Relaxed surfaces of SbSe2 (C2/m)

Miller indices refer to the conventional cell with roughly a = 16.3 Å, b = 4.1 Å, c = 12.2 Å, beta = 125.3°. A slab's termination, or an adsorbate's site, needn't be the most stable one. Unless it was free, the lattice is the bulk crystal's, which may come from another functional.

A (001) slab (8 Sb and 16 Se atoms), relaxed in r2SCAN+D4 with the first 12 atoms held:
24
Lattice="4.0654 0 0 -2.0327 8.1541 0 0 0 32.3859" pbc="T T F"
Se 2.033 4.394 12.133
Sb 0 2.527 12.922
Se 0 7.162 13.017
Se 2.033 0.992 14.319
Sb 2.033 5.627 14.414
Se 0 3.76 15.203
Se 0 7.229 17.183
Sb 0 1.001 17.879
Se 2.033 4.563 18.118
Se 2.033 2.493 19.26
Sb 0 6.055 19.499
Se 2.033 7.982 20.196
Se -0.027 0.227 7.009
Se -0.033 5.534 7.844
Sb 2.006 2.093 7.874
Se -0.019 3.61 9.238
Sb 2.004 7.064 9.221
Se 2.005 0.803 10.105
Se 0.017 3.123 22.19
Se 2.057 5.982 22.994
Sb 2.049 1.257 23.083
Sb 0.018 4.432 24.39
Se 2.044 7.867 24.447
Se 2.049 2.607 25.298

A (11-5) slab (24 Sb and 48 Se atoms), relaxed in r2SCAN+D4 with the first 31 atoms held:
72
Lattice="8.4037 0 0 3.3602 20.6264 0 0 0 27.6322" pbc="T T F"
Se 7.132 17.228 11.163
Se 10.31 18.796 11.301
Sb 5.951 0.897 11.38
Se 4.878 10.81 11.403
Se 5.903 6.371 12.57
Sb 4.829 16.284 12.593
Se 3.831 19.011 12.672
Se 7.009 20.58 12.81
Sb 1.955 5.284 12.902
Se 1.799 10.106 12.866
Se 7.998 3.629 13.027
Sb 7.842 8.451 12.991
Se 6.149 13.782 13.083
Se 9.326 15.351 13.222
Se 3.894 7.364 13.323
Sb 8.328 18.078 13.3
Se 4.92 2.925 14.49
Sb 3.846 12.838 14.513
Se 2.848 15.565 14.592
Se 6.025 17.134 14.73
Sb 0.972 1.839 14.822
Se 9.22 6.66 14.787
Se 7.014 0.184 14.947
Sb 6.859 5.005 14.912
Se 5.165 10.337 15.004
Se 8.343 11.905 15.142
Se 2.911 3.919 15.244
Sb 7.345 14.632 15.221
Sb 2.862 9.393 16.434
Se 7.296 20.106 16.411
Se 10.268 12.12 16.513
Se 2.666 14.138 7.207
Se 5.668 3.654 7.416
Sb 4.889 15.533 7.479
Se 7.953 13.252 8.615
Sb 3.612 2.468 8.731
Se 3.724 17.136 9.029
Se 4.79 0.151 9.134
Se 10.026 10.559 9.123
Sb 3.906 12.022 9.206
Sb 9.991 15.303 9.288
Se 8.065 1.812 9.409
Se 6.01 14.267 9.517
Sb 6.841 4.177 9.606
Se 6.845 9.86 10.477
Sb 5.717 19.634 10.772
Se 1.521 1.851 10.883
Se 4.627 3.47 10.918
Se 2.804 13.636 10.947
Se 8.978 7.137 11.035
Sb 8.757 11.773 11.05
Sb 2.894 8.578 11.066
Se 5.066 13.762 16.587
Se 8.23 3.275 16.653
Se 4.125 6.939 16.774
Sb 5.996 1.45 16.932
Se 7.359 8.481 16.927
Se 9.502 17.286 17.041
Se 2.029 0.683 17.161
Sb 6.293 11.028 17.215
Sb 3.35 18.88 17.169
Se 6.217 16.706 18.329
Se 9.221 8.748 18.38
Sb 1.474 6.115 18.549
Se 4.04 10.318 18.529
Sb 7.966 18.613 18.558
Se 10.624 20.564 18.745
Se 6.313 4.897 18.836
Sb 5.201 7.288 19.066
Se 4.43 17.854 19.337
Se 8.094 5.378 20.296
Se 3.062 6.539 20.466

A (31-2) slab (16 Sb and 32 Se atoms), relaxed in r2SCAN+D4 with the first 24 atoms held:
48
Lattice="10.1822 0 0 0.3385 10.2992 0 0 0 25.7021" pbc="T T F"
Se 7.953 6.412 10.315
Se 1.205 7.268 10.54
Se 6.092 3.316 10.786
Se 2.74 4.221 11.024
Sb 5.24 7.069 10.987
Sb 3.68 1.806 11.196
Sb 10.162 3.437 11.332
Se 0.92 1.022 11.503
Sb 8.94 8.473 11.541
Se 7.75 1.927 11.741
Se 2.793 8.274 11.987
Se 6.228 9.13 12.213
Se 5.518 5.69 13.489
Se 8.952 6.546 13.715
Se 3.657 2.593 13.961
Se 0.305 3.499 14.199
Sb 2.806 6.347 14.161
Sb 1.245 1.084 14.37
Sb 7.727 2.714 14.506
Se 8.667 0.299 14.678
Sb 6.505 7.751 14.715
Se 5.315 1.205 14.916
Se 0.358 7.552 15.162
Se 3.793 8.407 15.388
Se 10.351 7.16 7.095
Se 3.582 7.863 7.477
Se 8.475 4.102 7.655
Se 5.139 4.934 7.789
Sb 7.872 7.675 7.949
Sb 6.309 2.692 8.177
Sb 2.609 4.17 8.319
Se 3.327 1.716 8.411
Sb 1.392 8.951 8.432
Se 10.087 2.687 8.636
Se 5.12 8.937 8.915
Se 8.605 9.826 9.121
Se 3.14 4.994 16.581
Se 6.625 5.882 16.787
Se 1.32 1.833 17.066
Se 8.08 2.804 17.291
Sb 10.354 5.869 17.27
Sb 8.798 0.35 17.383
Sb 5.098 1.828 17.525
Sb 3.873 7.145 17.753
Se 6.606 9.886 17.913
Se 2.931 0.418 18.047
Se 8.163 6.957 18.225
Se 1.394 7.66 18.608
